Relaxed point defects in Cu3PSe4 (Pmn21)

Each is one defect in a periodic cell, named by the atoms that it adds and removes. Nearby atoms may have rearranged, and its site needn't be the most stable one. Unless it was free, the lattice is the bulk crystal's, which may come from another functional.

One Se vacancy (Cu24P8Se31, charge -2), loosely relaxed in r2SCAN:
63
Lattice="7.6751 6.6676 -6.377 7.6751 -6.6676 -6.377 -7.6751 6.6676 -6.377" pbc="T T T"
P 7.625 5.499 -15.961
Se 5.798 4.383 -15.213
Se 9.49 4.443 -15.203
Se 3.817 7.85 -15.115
Cu 7.663 0.764 -12.9
Cu 2.045 11.263 -12.87
Cu 5.786 4.452 -12.824
Cu 9.588 4.452 -12.806
P 3.798 7.809 -12.836
P 3.822 1.34 -12.705
P 11.498 1.398 -12.663
Cu 1.842 4.462 -12.699
Cu -0.027 7.796 -12.663
Se 5.967 2.199 -12.072
Se 1.994 8.964 -12.058
Se 11.659 -0.806 -11.979
Se 1.67 2.183 -12.011
Se 9.346 2.198 -12.03
Se 3.846 5.671 -12.024
Se 7.69 5.568 -11.894
Se 0.019 11.97 -11.888
Se -0.037 5.586 -11.822
Cu 1.926 1.567 -9.794
Cu 4.439 6.071 -9.793
Cu -1.89 2.195 -9.666
Cu 5.954 2.169 -9.725
Cu 9.52 2.179 -9.665
Cu -1.961 8.777 -9.664
Cu 1.774 8.859 -9.678
P 7.624 -1.153 -9.554
Cu 11.463 -1.083 -9.594
Cu 3.758 -0.94 -9.605
P 7.718 5.533 -9.633
P 0.16 5.372 -9.542
Se 5.862 4.432 -8.884
Se -1.886 4.468 -8.898
Se 9.563 4.463 -8.868
Se -0.058 7.552 -8.871
Se 5.752 -2.257 -8.849
Se 9.473 -2.244 -8.752
Se -0.066 0.936 -8.75
Se 7.69 0.924 -8.697
Se 3.931 1.288 -8.723
Se -3.903 7.895 -8.654
Se 3.706 7.927 -8.63
Cu 7.638 -5.903 -6.482
Cu 5.801 -2.202 -6.465
Cu 5.72 4.534 -6.538
Cu -1.98 4.564 -6.541
Cu -0.092 1.113 -6.361
P 3.828 1.105 -6.442
Se 5.969 -4.441 -5.657
Se 1.95 2.219 -5.691
Se -2.064 2.281 -5.668
Se 5.612 2.278 -5.661
Cu 2.16 4.512 -5.74
Se 3.856 -1.012 -5.645
Se -3.8 5.81 -5.628
Se -0.005 5.334 -5.481
Cu -2.011 2.091 -3.283
Cu 1.876 2.211 -3.293
Cu 3.857 -0.964 -3.24
Se -0.026 0.956 -2.463

One Cu vacancy (Cu23P8Se32, charge -1), relaxed in r2SCAN:
63
Lattice="7.6751 6.6676 -6.377 7.6751 -6.6676 -6.377 -7.6751 6.6676 -6.377" pbc="T T T"
P 7.675 5.526 -16.019
Se 5.831 4.432 -15.221
Se 9.52 4.432 -15.217
Se 3.842 7.843 -15.055
Cu 7.676 1.003 -12.798
P 3.847 1.185 -12.757
P 11.502 1.184 -12.758
Cu 1.955 4.448 -12.824
Cu 5.734 4.499 -12.835
Cu 9.616 4.503 -12.831
P 3.831 7.829 -12.78
Cu 1.86 11.204 -12.821
Se 2.008 2.192 -12.054
Se 5.741 2.231 -12.033
Se 9.611 2.232 -12.034
Se 3.828 5.724 -11.994
Se 1.972 8.935 -12.026
Se 0 5.452 -11.879
Se 7.674 5.485 -11.876
Se 0.001 12.324 -11.858
Cu -1.916 2.171 -9.682
Cu 1.912 2.171 -9.68
P 7.675 -1.161 -9.583
Cu 3.838 -1.043 -9.607
Cu 11.512 -1.044 -9.606
Cu 5.768 2.169 -9.645
Cu 9.58 2.172 -9.646
P 0 5.5 -9.602
P 7.675 5.55 -9.598
Cu 3.83 5.654 -9.587
Cu -1.905 8.837 -9.64
Cu 1.903 8.839 -9.643
Se 5.824 -2.255 -8.841
Se 9.526 -2.258 -8.839
Se 7.675 0.944 -8.799
Se -0.001 0.962 -8.821
Se -1.851 4.423 -8.838
Se 1.851 4.422 -8.836
Se 5.825 4.43 -8.843
Se 9.527 4.431 -8.841
Se 0 7.603 -8.821
Se 3.831 1.176 -8.676
Se -3.838 7.869 -8.665
Se 3.837 7.87 -8.666
Cu 5.719 -2.217 -6.45
Cu -1.936 4.496 -6.451
Cu 0 1.023 -6.43
Cu 7.676 1.016 -6.394
P 3.842 1.162 -6.402
Cu 1.938 4.5 -6.449
Cu 5.818 4.534 -6.445
Se 5.665 -4.472 -5.679
Se 3.849 -0.942 -5.616
Se -1.978 2.231 -5.634
Se 1.979 2.232 -5.634
Se 5.705 2.267 -5.648
Se -3.831 5.724 -5.632
Se 3.835 5.724 -5.631
Se 0 5.469 -5.481
Cu 3.848 -1.013 -3.21
Cu -1.837 2.119 -3.241
Cu 1.834 2.115 -3.241
Se -0.001 0.881 -2.309

One P vacancy (Cu24P7Se32, charge -5), relaxed in r2SCAN:
63
Lattice="7.6751 6.6676 -6.377 7.6751 -6.6676 -6.377 -7.6751 6.6676 -6.377" pbc="T T T"
P 7.673 5.35 -15.847
Se 5.488 4.488 -15.207
Se 9.866 4.489 -15.201
Se 3.875 8.033 -15.113
Cu 1.866 4.691 -12.968
Cu 7.674 1.135 -12.949
P 3.801 1.111 -12.79
P 11.55 1.111 -12.789
Cu 5.617 4.511 -12.83
Cu 9.733 4.511 -12.825
P 3.833 7.791 -12.764
Cu 1.876 11.09 -12.788
Cu -0.002 1.128 -12.662
Cu 0.002 7.305 -12.735
Se 1.997 2.358 -12.077
Se 5.676 2.198 -12.036
Se 9.675 2.195 -12.037
Se 7.675 5.36 -11.974
Se 1.95 8.825 -11.976
Se 3.79 5.717 -11.874
Se -0.005 12.2 -11.816
Se 0 5.206 -11.717
Cu 3.841 -0.746 -9.7
Cu 11.506 -0.747 -9.695
Cu 5.819 2.1 -9.662
Cu 9.529 2.102 -9.662
Cu -1.791 2.275 -9.655
Cu 1.791 2.277 -9.659
P 7.673 -1.267 -9.596
P 7.674 5.578 -9.612
Cu -1.791 8.903 -9.519
Cu 1.798 8.908 -9.518
Cu -3.827 5.489 -9.42
Cu 3.827 5.487 -9.418
Se 5.576 -2.173 -8.932
Se 9.772 -2.175 -8.926
Se 0.005 7.567 -8.879
Se 0.001 0.904 -8.846
Se 7.673 0.895 -8.788
Se 5.862 4.4 -8.825
Se 9.489 4.402 -8.825
Se -1.817 4.463 -8.847
Se 1.816 4.464 -8.842
Se 3.798 1.366 -8.737
Se -3.792 7.781 -8.692
Se 3.794 7.779 -8.693
Cu 5.814 -1.973 -6.596
Cu -1.884 4.431 -6.529
Cu 1.883 4.431 -6.524
Cu 0 0.939 -6.435
P 3.843 1.124 -6.386
Cu 5.792 4.419 -6.414
Se 5.675 -4.308 -5.697
Se -3.835 5.666 -5.661
Se 3.835 5.666 -5.657
Se -1.97 2.19 -5.6
Se 1.968 2.188 -5.601
Se 5.726 2.158 -5.595
Se 3.887 -0.95 -5.499
Se -0.002 5.525 -5.53
Cu -1.942 2.178 -3.195
Cu 1.944 2.179 -3.196
Se 0.002 1.074 -2.324

One P vacancy (Cu24P7Se32, charge -6, atomic moments summing to 0.8 μB), relaxed in r2SCAN:
63
Lattice="7.6751 6.6676 -6.377 7.6751 -6.6676 -6.377 -7.6751 6.6676 -6.377" pbc="T T T"
P 7.674 5.346 -15.825
Se 5.469 4.492 -15.211
Se 9.886 4.488 -15.213
Se 3.885 8.035 -15.103
Cu 1.866 4.693 -12.973
Cu 7.673 1.116 -12.919
P 3.794 1.111 -12.795
P 11.558 1.11 -12.791
Cu 5.614 4.503 -12.844
Cu 9.737 4.501 -12.847
P 3.838 7.784 -12.768
Cu 1.872 11.084 -12.781
Cu 0.002 1.125 -12.636
Se 2 2.369 -12.076
Se 5.669 2.198 -12.035
Se 9.684 2.197 -12.036
Se 7.677 5.339 -12.003
Se 1.956 8.822 -11.973
Se 3.8 5.712 -11.872
Se -0.004 12.196 -11.797
Se -0.001 5.223 -11.729
Cu 3.845 -0.73 -9.708
Cu 11.505 -0.733 -9.707
Cu 5.794 2.08 -9.666
Cu 9.541 2.096 -9.665
Cu -1.784 2.285 -9.671
Cu 1.778 2.301 -9.676
P 7.672 -1.274 -9.591
P 7.669 5.579 -9.614
Cu -1.845 8.909 -9.534
Cu 1.851 8.905 -9.537
Cu -3.842 5.472 -9.42
Cu 3.846 5.471 -9.419
Se 5.574 -2.169 -8.932
Se 9.776 -2.171 -8.932
Se 0.003 7.677 -8.859
Se 0.003 0.914 -8.845
Se 7.672 0.896 -8.805
Se 5.875 4.381 -8.812
Se 9.472 4.393 -8.815
Se -1.827 4.469 -8.842
Se 1.823 4.482 -8.844
Se 3.777 1.37 -8.723
Se -3.818 7.772 -8.685
Se 3.826 7.771 -8.683
Cu 5.806 -1.978 -6.594
Cu -1.891 4.423 -6.523
Cu 1.888 4.424 -6.526
Cu 7.677 0.643 -6.388
Cu 0.002 0.927 -6.434
P 3.84 1.113 -6.39
Cu 5.796 4.405 -6.4
Se 5.682 -4.299 -5.697
Se -3.84 5.67 -5.66
Se 3.839 5.666 -5.66
Se 5.725 2.148 -5.587
Se -1.96 2.187 -5.601
Se 1.967 2.186 -5.602
Se 3.874 -0.958 -5.494
Se 0 5.52 -5.525
Cu -1.924 2.181 -3.198
Cu 1.928 2.181 -3.2
Se 0.003 1.077 -2.294

One interstitial Se atom (Cu24P8Se33, charge -2), loosely relaxed in r2SCAN:
65
Lattice="7.6751 6.6676 -6.377 7.6751 -6.6676 -6.377 -7.6751 6.6676 -6.377" pbc="T T T"
P 7.63 5.499 -15.974
Se 5.773 4.43 -15.237
Se 9.468 4.418 -15.204
Se 3.798 7.848 -15.013
P 4.71 0.698 -13.046
Cu 5.757 4.6 -12.884
Cu 1.826 4.694 -12.874
Cu 7.785 1.116 -12.787
P 11.488 1.166 -12.753
Cu 9.651 4.511 -12.846
Cu 1.778 10.792 -12.808
P 3.839 7.688 -12.724
Se 9.686 2.278 -11.977
Se 5.867 2.377 -12.044
Se 1.603 2.517 -12.035
Se 3.806 5.58 -11.988
Se 1.874 8.547 -11.965
Se 7.714 5.436 -11.869
Se -0.148 5.512 -11.889
Se -0.018 12.093 -11.888
Se 2.922 0.34 -11.72
Cu 3.836 -1.099 -9.698
Cu 5.643 2.182 -9.671
Cu 1.689 2.295 -9.672
Cu -1.92 8.831 -9.676
P 7.674 -1.113 -9.614
Cu 11.515 -0.999 -9.601
Cu -1.941 2.179 -9.58
Cu 9.546 2.218 -9.578
P 7.669 5.495 -9.583
P -0.014 5.551 -9.621
Cu 3.795 5.683 -9.585
Cu 1.886 8.811 -9.609
Se 7.593 0.998 -8.859
Se 5.865 -2.239 -8.824
Se 9.537 -2.172 -8.846
Se -0.05 0.922 -8.772
Se 5.775 4.437 -8.848
Se -1.862 4.479 -8.837
Se 1.84 4.491 -8.783
Se 9.555 4.475 -8.775
Se -0.028 7.654 -8.804
Se 3.711 1.142 -8.745
Se 3.846 7.894 -8.659
Se -3.875 7.995 -8.694
Cu -1.967 5.359 -6.656
Cu 5.644 -2.243 -6.451
Cu 7.514 0.981 -6.51
Cu 5.702 4.519 -6.479
Cu 7.598 -5.655 -6.355
Cu 0.001 0.952 -6.379
P 3.81 1.179 -6.445
Cu 1.971 4.452 -6.413
Se 5.659 2.27 -5.674
Se 5.653 -4.468 -5.603
Se 3.826 -0.92 -5.622
Se -1.977 2.054 -5.646
Se 1.931 2.215 -5.619
Se 3.834 5.723 -5.607
Se -3.78 4.551 -5.452
Se 0.074 5.541 -5.508
Cu -1.855 2.139 -3.275
Cu 3.867 -0.885 -3.224
Cu 1.768 2.225 -3.227
Se -0.015 0.918 -2.352

One interstitial Se atom (Cu24P8Se33, charge -1, atomic moments summing to 0.8 μB), loosely relaxed in r2SCAN:
65
Lattice="7.6751 6.6676 -6.377 7.6751 -6.6676 -6.377 -7.6751 6.6676 -6.377" pbc="T T T"
P 7.618 5.49 -15.961
Se 5.764 4.417 -15.231
Se 9.467 4.428 -15.208
Se 3.811 7.858 -15.009
P 4.694 0.706 -13.043
Cu 1.862 4.645 -12.897
Cu 5.746 4.59 -12.875
Cu 7.772 1.057 -12.781
P 11.474 1.172 -12.759
Cu 9.623 4.486 -12.844
Cu 1.769 10.847 -12.825
P 3.854 7.706 -12.729
Se 9.664 2.256 -11.977
Se 5.873 2.362 -12.038
Se 1.568 2.485 -12.021
Se 3.802 5.601 -11.982
Se 1.885 8.62 -11.963
Se 7.702 5.433 -11.85
Se -0.087 5.523 -11.898
Se -0.046 12.092 -11.878
Se 2.897 0.348 -11.717
Cu 3.873 -1.081 -9.693
Cu 5.66 2.182 -9.662
Cu 1.719 2.291 -9.655
Cu -1.938 8.825 -9.7
P 7.67 -1.115 -9.612
Cu 11.521 -0.987 -9.596
Cu -1.933 2.176 -9.592
Cu 9.553 2.199 -9.577
P 7.667 5.506 -9.575
P -0.008 5.56 -9.621
Cu 3.796 5.686 -9.579
Cu 1.878 8.822 -9.6
Se 9.538 -2.174 -8.868
Se 5.779 4.44 -8.851
Se -1.859 4.478 -8.857
Se 5.866 -2.252 -8.829
Se -0.05 0.919 -8.785
Se 7.601 0.991 -8.848
Se 1.839 4.494 -8.786
Se 9.552 4.469 -8.806
Se -0.035 7.659 -8.807
Se 3.729 1.155 -8.713
Se 3.84 7.894 -8.66
Se -3.879 7.981 -8.695
Cu -1.99 5.352 -6.672
Cu 5.688 -2.2 -6.459
Cu 7.55 1.009 -6.484
Cu 5.691 4.528 -6.489
Cu 0.034 0.937 -6.402
P 3.807 1.16 -6.427
Cu 1.996 4.476 -6.416
Cu 7.532 -5.657 -6.338
Se 5.653 2.272 -5.692
Se 5.624 -4.431 -5.61
Se 3.818 -0.944 -5.632
Se -1.96 2.046 -5.639
Se 1.947 2.225 -5.629
Se 3.839 5.737 -5.601
Se 0.053 5.481 -5.505
Se -3.789 4.548 -5.43
Cu -1.855 2.122 -3.268
Cu 3.865 -0.89 -3.233
Cu 1.771 2.22 -3.233
Se -0.013 0.927 -2.342

One interstitial Cu atom (Cu25P8Se32, charge +1), relaxed in r2SCAN:
65
Lattice="7.6751 6.6676 -6.377 7.6751 -6.6676 -6.377 -7.6751 6.6676 -6.377" pbc="T T T"
P 7.63 5.505 -15.927
Se 5.768 4.419 -15.179
Se 9.492 4.414 -15.173
Se 3.829 7.863 -15.041
Cu 1.91 4.595 -12.861
Cu 0.029 0.937 -12.759
Cu 7.689 1.04 -12.791
P 3.914 1.211 -12.846
P 11.513 1.163 -12.772
Cu 5.72 4.541 -12.81
Cu 9.613 4.511 -12.801
P 3.831 7.84 -12.772
Cu 1.917 11.256 -12.806
Se 2.014 2.266 -12.066
Se 5.724 2.274 -12.024
Se 9.659 2.251 -12.021
Se 3.811 5.74 -11.973
Se 1.979 8.94 -12.029
Se -0.034 5.482 -11.872
Se -0.143 12.038 -11.86
Se 7.672 5.486 -11.846
Cu 1.775 -0.066 -10.954
Cu 1.857 2.118 -9.664
Cu 1.898 8.841 -9.653
Cu -1.88 8.858 -9.666
P 7.645 -1.142 -9.598
Cu 3.764 -0.981 -9.606
Cu 11.483 -1.025 -9.557
Cu -1.919 2.178 -9.643
Cu 5.796 2.167 -9.643
Cu 9.58 2.184 -9.643
P -0.012 5.52 -9.604
P 7.669 5.529 -9.582
Cu 3.796 5.647 -9.567
Se 5.778 -2.218 -8.856
Se 5.805 4.439 -8.871
Se 9.492 -2.238 -8.84
Se -0.049 0.951 -8.753
Se 7.683 0.954 -8.8
Se -1.869 4.44 -8.848
Se 1.827 4.405 -8.841
Se 9.519 4.443 -8.822
Se 0.003 7.616 -8.807
Se 3.846 1.227 -8.658
Se -3.818 7.881 -8.717
Se 3.822 7.857 -8.661
Cu 5.72 -2.188 -6.477
Cu -1.846 4.419 -6.485
Cu 5.529 4.45 -6.529
Cu 1.927 4.487 -6.461
Cu 0.003 1.034 -6.353
Cu 7.691 1.03 -6.398
P 3.829 1.148 -6.387
Se 5.688 2.228 -5.661
Se -3.77 5.748 -5.659
Se 5.71 -4.441 -5.647
Se 3.84 -0.95 -5.609
Se -1.984 2.226 -5.607
Se 1.982 2.242 -5.639
Se 3.791 5.738 -5.583
Se -0.002 5.5 -5.495
Cu 1.896 2.174 -3.271
Cu 3.816 -1.017 -3.208
Cu -1.91 2.171 -3.222
Se 0.003 0.959 -2.412

Se in place of one Cu atom (Cu23P8Se33, charge +1), loosely relaxed in r2SCAN:
64
Lattice="7.6751 6.6676 -6.377 7.6751 -6.6676 -6.377 -7.6751 6.6676 -6.377" pbc="T T T"
P 7.673 5.4 -15.93
Se 5.782 4.384 -15.185
Se 9.564 4.381 -15.185
Se 3.812 7.861 -15.039
Cu 7.678 0.931 -12.783
Cu 5.723 4.441 -12.819
Cu 9.62 4.446 -12.819
Cu 1.994 4.538 -12.809
P 3.82 7.827 -12.774
Cu 1.827 11.129 -12.799
P 3.929 1.134 -12.744
P 11.424 1.135 -12.747
Cu 0 7.628 -12.706
Se 5.785 2.197 -11.992
Se 9.57 2.2 -11.995
Se 3.873 5.735 -11.972
Se 1.958 8.889 -12
Se 2.223 2.335 -11.918
Se -0.001 5.399 -11.856
Se 7.671 5.432 -11.921
Se -0.003 12.219 -11.755
P 7.672 5.376 -9.666
P 7.675 -1.149 -9.577
Cu 3.809 -1.004 -9.6
Cu 11.54 -0.999 -9.604
Cu -1.882 2.1 -9.592
Cu 1.874 2.107 -9.592
Cu 5.812 2.135 -9.61
Cu 9.528 2.136 -9.614
P -0.004 5.485 -9.587
Cu 3.813 5.617 -9.582
Cu -1.917 8.799 -9.622
Cu 1.905 8.797 -9.622
Se 5.795 -2.175 -8.797
Se 9.557 -2.182 -8.805
Se -0.001 0.88 -8.774
Se -1.849 4.401 -8.831
Se 1.842 4.403 -8.826
Se 5.807 4.413 -8.813
Se 9.539 4.414 -8.812
Se -0.005 7.581 -8.803
Se 7.671 0.93 -8.734
Se 3.853 1.191 -8.662
Se -3.833 7.81 -8.643
Se 3.828 7.811 -8.648
Se 7.694 -5.167 -7.119
Cu -1.98 4.54 -6.461
Cu 1.974 4.539 -6.457
Cu 5.673 -2.13 -6.423
Cu 0.004 1.026 -6.386
P 3.853 1.158 -6.397
Cu 5.842 4.46 -6.422
Se -2.005 2.266 -5.683
Se 2.005 2.264 -5.685
Se 3.796 -0.932 -5.592
Se 5.716 2.221 -5.622
Se -3.888 5.702 -5.614
Se 3.885 5.702 -5.617
Se 5.463 -4.34 -5.547
Se -0.002 5.409 -5.47
Cu -2.091 2.324 -3.313
Cu 2.078 2.305 -3.31
Cu 3.856 -1.047 -3.204
Se -0.01 1.058 -2.955

Cu in place of one Se atom (Cu25P8Se31, charge +1), relaxed in r2SCAN:
64
Lattice="7.6751 6.6676 -6.377 7.6751 -6.6676 -6.377 -7.6751 6.6676 -6.377" pbc="T T T"
P 7.669 5.635 -15.934
Se 5.848 4.439 -15.217
Se 9.489 4.437 -15.22
Se 3.911 7.802 -15.075
Cu 5.721 4.477 -12.851
Cu 9.622 4.483 -12.854
Cu 1.928 11.155 -12.852
Cu 7.67 1.02 -12.79
P 3.831 1.142 -12.786
P 11.507 1.145 -12.786
Cu 1.934 4.496 -12.839
P 3.826 7.793 -12.78
Se 1.944 2.219 -12.041
Se 5.677 2.225 -12.024
Se 9.663 2.228 -12.026
Se 3.837 5.701 -11.98
Se 1.986 8.897 -12.041
Se 7.672 5.429 -11.888
Se -0.005 5.47 -11.87
Se -0.004 12.095 -11.828
Cu -2.019 2.333 -9.699
Cu 2.011 2.332 -9.694
Cu -1.912 8.854 -9.654
Cu 1.904 8.85 -9.657
P 7.671 -1.156 -9.579
Cu 3.806 -1.074 -9.595
Cu 11.53 -1.076 -9.599
Cu 5.713 2.12 -9.638
Cu 9.635 2.119 -9.641
P 7.672 5.477 -9.6
Cu -3.828 5.637 -9.564
P -0.004 5.561 -9.607
Cu 3.819 5.637 -9.564
Se 5.808 -2.253 -8.851
Se 5.803 4.398 -8.853
Se 9.541 4.395 -8.851
Se 9.532 -2.255 -8.845
Se 7.674 0.959 -8.818
Cu -0.008 1.058 -8.805
Se -1.825 4.467 -8.779
Se 1.818 4.467 -8.778
Se -0.005 7.662 -8.818
Se 3.761 1.137 -8.698
Se -3.842 7.862 -8.69
Se 3.835 7.862 -8.69
Cu 5.734 -2.174 -6.469
Cu 5.74 4.486 -6.476
Cu 7.67 -5.732 -6.395
Cu 7.672 1.003 -6.422
P 3.839 1.126 -6.402
Cu -1.962 4.539 -6.405
Cu 1.957 4.541 -6.407
Cu -0.006 1.065 -6.151
Se 5.722 -4.448 -5.668
Se 5.682 2.228 -5.662
Se -1.991 2.257 -5.676
Se 1.98 2.256 -5.679
Se 3.834 -0.967 -5.604
Se -3.869 5.715 -5.62
Se 3.863 5.717 -5.623
Se -0.002 5.483 -5.467
Cu -1.875 2.143 -3.282
Cu 1.869 2.145 -3.285
Se -0.003 0.907 -2.426

Cu in place of one Se atom (Cu25P8Se31, charge -1), loosely relaxed in r2SCAN:
64
Lattice="7.6751 6.6676 -6.377 7.6751 -6.6676 -6.377 -7.6751 6.6676 -6.377" pbc="T T T"
P 7.675 5.519 -15.934
Se 5.812 4.435 -15.187
Se 9.54 4.437 -15.184
Se 3.886 7.888 -15.1
Cu 2.008 4.492 -12.955
Cu 7.677 0.937 -12.853
Cu 5.65 4.486 -12.786
Cu 9.701 4.487 -12.784
P 3.847 7.806 -12.82
Cu 1.957 11.163 -12.847
P 3.869 1.181 -12.74
P 11.482 1.179 -12.74
Se 5.794 2.191 -12.069
Se 9.559 2.19 -12.069
Se 1.687 2.383 -11.999
Se 3.738 5.698 -11.967
Se 1.995 8.894 -12.012
Se 7.676 5.399 -11.875
Se -0.001 12.063 -11.845
Cu 0.001 4.085 -11.385
Cu 5.744 2.153 -9.692
Cu 9.604 2.157 -9.691
P 0 5.486 -9.667
P 7.676 -1.155 -9.614
Cu 3.818 -0.992 -9.605
Cu 11.535 -0.991 -9.605
Cu -1.799 2.278 -9.632
Cu 1.798 2.279 -9.635
P 7.675 5.481 -9.603
Cu -3.809 5.633 -9.56
Cu 3.809 5.633 -9.559
Cu -1.9 8.853 -9.617
Cu 1.899 8.859 -9.622
Se 5.808 -2.255 -8.91
Se 9.544 -2.254 -8.906
Se 5.812 4.415 -8.855
Se 9.539 4.416 -8.852
Se 0.002 7.621 -8.861
Se 7.675 0.964 -8.847
Se 0.001 0.932 -8.733
Se 3.788 1.22 -8.721
Se -1.844 4.483 -8.718
Se 1.844 4.482 -8.719
Se -3.808 7.844 -8.652
Se 3.804 7.844 -8.652
Cu 5.67 -2.177 -6.581
Cu 7.677 1.363 -6.538
Cu 5.719 4.487 -6.472
Cu 7.677 -5.81 -6.43
P 3.83 1.136 -6.442
Cu -1.959 4.453 -6.362
Cu 1.961 4.452 -6.364
Cu 0.002 0.945 -6.346
Se 5.998 -4.281 -5.619
Se 3.941 -0.972 -5.59
Se -1.98 2.171 -5.618
Se 1.984 2.17 -5.62
Se 5.684 2.222 -5.63
Se -3.838 5.702 -5.613
Se 3.84 5.698 -5.614
Se 0.002 5.433 -5.503
Cu -1.914 2.094 -3.229
Cu 1.913 2.098 -3.231
Se 0.001 0.905 -2.42

Cu in place of one Se atom (Cu25P8Se31, charge -3), loosely relaxed in r2SCAN:
64
Lattice="7.6751 6.6676 -6.377 7.6751 -6.6676 -6.377 -7.6751 6.6676 -6.377" pbc="T T T"
P 7.675 5.378 -15.842
Se 5.573 4.471 -15.21
Se 9.78 4.474 -15.212
Se 3.919 8.045 -15.138
Cu 2.197 4.439 -12.978
Cu 7.673 0.912 -12.854
Cu 1.927 11.148 -12.851
P 3.873 1.17 -12.77
P 11.479 1.172 -12.769
Cu 5.61 4.494 -12.813
Cu 9.739 4.498 -12.816
P 3.851 7.81 -12.813
Se 5.799 2.185 -12.088
Se 9.548 2.185 -12.095
Se 1.661 2.386 -12.013
Se 1.996 8.89 -11.987
Se 7.675 5.384 -11.909
Se 3.766 5.727 -11.869
Se -0.001 12.071 -11.814
Cu 0.012 4.118 -11.445
Cu 3.784 -0.747 -9.715
Cu 11.573 -0.75 -9.715
Cu 5.799 2.03 -9.717
Cu 9.554 2.042 -9.727
Cu -1.695 2.279 -9.651
Cu 1.69 2.281 -9.659
P 0 5.511 -9.703
P 7.674 5.503 -9.626
Cu -1.927 8.883 -9.582
Cu 1.927 8.888 -9.586
P 7.675 -1.374 -9.438
Cu -3.84 5.516 -9.445
Cu 3.838 5.514 -9.44
Se 5.478 -2.21 -8.928
Se 9.876 -2.211 -8.926
Se 5.859 4.349 -8.863
Se 9.49 4.351 -8.859
Se 0.002 7.662 -8.86
Se 7.68 0.86 -8.834
Se 3.753 1.38 -8.758
Se 0 0.867 -8.727
Se -1.799 4.48 -8.708
Se 1.797 4.475 -8.705
Se -3.798 7.751 -8.664
Se 3.795 7.75 -8.664
Cu 5.488 -2.226 -6.603
Cu 7.673 1.415 -6.57
Cu 7.678 -5.831 -6.485
Cu 5.746 4.48 -6.477
P 3.824 1.141 -6.435
Cu 0 0.948 -6.344
Cu -1.895 4.455 -6.345
Cu 1.899 4.455 -6.342
Se -3.833 5.7 -5.672
Se 3.834 5.7 -5.671
Se 6.036 -4.27 -5.631
Se -1.979 2.178 -5.599
Se 1.98 2.177 -5.599
Se 5.68 2.225 -5.607
Se 3.913 -0.944 -5.495
Se 0.001 5.445 -5.39
Cu -1.972 2.163 -3.197
Cu 1.968 2.165 -3.197
Se -0.001 0.973 -2.461

Cu in place of one P atom (Cu25P7Se32, charge -4, atomic moments summing to 1.7 μB), relaxed in r2SCAN:
64
Lattice="7.6751 6.6676 -6.377 7.6751 -6.6676 -6.377 -7.6751 6.6676 -6.377" pbc="T T T"
P 7.673 5.367 -15.839
Se 5.507 4.53 -15.186
Se 9.841 4.53 -15.183
Se 3.84 7.983 -15.069
Cu 1.955 4.495 -12.934
P 3.815 1.121 -12.803
Cu 7.672 1.069 -12.816
P 11.532 1.122 -12.802
Cu 5.622 4.524 -12.812
Cu 9.724 4.524 -12.81
P 3.831 7.802 -12.758
Cu 1.893 11.122 -12.798
Se 5.653 2.226 -12.019
Se 9.695 2.224 -12.022
Se 1.98 2.253 -12.043
Se 0 5.378 -12.02
Se 1.969 8.874 -11.969
Se 7.673 5.402 -11.907
Se 3.774 5.729 -11.89
Se -0.001 12.159 -11.806
Cu 3.865 -0.779 -9.7
Cu 11.482 -0.78 -9.699
Cu 5.822 2.112 -9.654
Cu 9.529 2.112 -9.657
Cu -0.001 5.648 -9.689
P 7.673 -1.3 -9.577
Cu -1.842 2.194 -9.645
Cu 1.842 2.193 -9.647
P 7.674 5.527 -9.605
Cu 1.91 8.956 -9.551
Cu -3.853 5.504 -9.463
Cu 3.849 5.506 -9.459
Cu -1.913 8.954 -9.549
Se 5.576 -2.214 -8.92
Se 9.773 -2.218 -8.917
Se -1.872 4.413 -8.853
Se 1.868 4.411 -8.851
Se -0.001 0.921 -8.827
Se 7.675 0.882 -8.834
Se 5.858 4.396 -8.825
Se 9.489 4.394 -8.822
Se -0.001 7.813 -8.782
Se 3.835 1.316 -8.69
Se -3.82 7.771 -8.693
Se 3.818 7.773 -8.693
Cu 5.722 -2.174 -6.56
Cu -1.897 4.428 -6.514
Cu 1.893 4.431 -6.511
Cu 7.675 -5.635 -6.387
Cu 7.673 0.939 -6.405
Cu -0.001 0.957 -6.43
P 3.843 1.133 -6.38
Cu 5.78 4.457 -6.424
Se 5.695 -4.415 -5.666
Se -3.826 5.689 -5.663
Se 3.823 5.689 -5.663
Se -1.972 2.198 -5.613
Se 1.972 2.197 -5.615
Se 5.703 2.21 -5.59
Se 3.901 -0.941 -5.516
Se -0.003 5.491 -5.515
Cu -1.938 2.169 -3.22
Cu 1.936 2.168 -3.223
Se -0.001 0.995 -2.415
